Relaxed structures: Mo(110) on LaAlO3(10−10) (rhombohedral perovskite structure)

The metal film is strained to fit the substrate, and the learned potential PET-MAD placed it. DFT then relaxed the substrate's upper half and the film's two nearest planes, with the rest of the film rigid.

The substrate's slab alone (12 Al, 12 La and 36 O atoms), relaxed in r2SCAN+rVV10:
60
Lattice="-2.028 4.9542 0 -12.1024 -4.9542 0 0 0 28.7429" pbc="T T F"
O -9.143 -3.412 5.501
O -4.887 3.45 5.5
La -1.154 -0.43 6.414
La -9.204 1.975 6.414
O -8.427 -0.256 6.62
O -2.165 1.704 6.619
Al -4.099 -1.662 6.667
Al -12.167 0.79 6.667
O -12.676 -0.862 6.94
O -5.618 -0.837 6.94
O -11.534 -3.302 7.311
O -6.52 1.701 7.312
Al -7.066 -0.016 7.87
Al -1.026 2.49 7.869
La -10.05 -1.262 8.011
La -4.028 1.285 8.011
O -3.108 -1.03 8.05
O -11.018 1.033 8.05
O -7.554 -1.738 8.636
O -2.582 3.373 8.636
O -8.498 0.82 8.993
O -1.46 0.888 8.992
O -12.173 -1.861 9.473
O -5.961 0.223 9.473
La -11.146 -4.558 9.594
Al -2.006 -0.817 9.596
Al -10.082 1.654 9.596
La -7.12 2.866 9.595
O -9.612 -2.408 10.194
O -4.518 2.408 10.194
O -3.478 -0.042 10.493
O -10.588 0.069 10.494
Al -11.103 -1.662 11.062
La -8.02 -0.386 11.054
Al -5.059 0.831 11.062
La -1.965 2.083 11.053
O -7.15 -2.687 11.174
O -2.959 4.333 11.174
O -11.653 -3.367 11.652
O -6.646 1.661 11.652
O -12.552 -0.893 12.02
O -5.552 -0.734 12.02
O -9.999 -1.465 12.611
O -4.133 1.465 12.611
La -3.062 -1.208 12.652
La -11.11 1.191 12.652
Al -6.045 -2.458 12.781
Al -14.113 -0.01 12.78
O -8.625 0.779 13.333
O -1.579 0.828 13.333
O -7.489 -1.632 13.719
O -2.461 3.343 13.719
O -10.955 -4.175 14.036
Al -9.012 -0.812 13.984
Al -2.971 1.691 13.984
O -6.715 2.725 14.036
La -11.957 -2.044 14.245
La -5.935 0.505 14.245
O -10.257 -0.946 15.145
O -3.952 0.912 15.144

The strained film alone (40 Mo atoms), relaxed in r2SCAN+rVV10:
40
Lattice="-2.028 4.9542 0 -12.1024 -4.9542 0 0 0 28.7429" pbc="T T F"
Mo -11.165 -2.952 17.509
Mo -6.121 -1.466 17.509
Mo -9.15 -0.971 17.509
Mo -12.179 -0.475 17.509
Mo -1.077 0.02 17.509
Mo -4.106 0.516 17.509
Mo -7.135 1.011 17.509
Mo -10.164 1.507 17.509
Mo -2.091 2.497 17.509
Mo -5.12 2.993 17.509
Mo -9.651 -3.2 19.63
Mo -12.68 -2.705 19.63
Mo -4.607 -1.714 19.63
Mo -7.636 -1.219 19.63
Mo -10.665 -0.723 19.63
Mo -13.694 -0.228 19.63
Mo -2.592 0.268 19.63
Mo -5.621 0.763 19.63
Mo -8.65 1.259 19.63
Mo -3.606 2.745 19.63
Mo -11.165 -2.953 21.847
Mo -6.121 -1.466 21.847
Mo -9.15 -0.971 21.847
Mo -12.179 -0.476 21.847
Mo -1.077 0.02 21.847
Mo -4.106 0.515 21.847
Mo -7.135 1.011 21.847
Mo -10.164 1.506 21.847
Mo -2.091 2.497 21.847
Mo -5.12 2.992 21.847
Mo -9.65 -3.2 24.07
Mo -12.679 -2.705 24.07
Mo -4.607 -1.714 24.07
Mo -7.635 -1.219 24.07
Mo -10.664 -0.723 24.07
Mo -13.693 -0.228 24.07
Mo -2.592 0.268 24.07
Mo -5.621 0.763 24.07
Mo -8.649 1.258 24.07
Mo -3.606 2.745 24.07
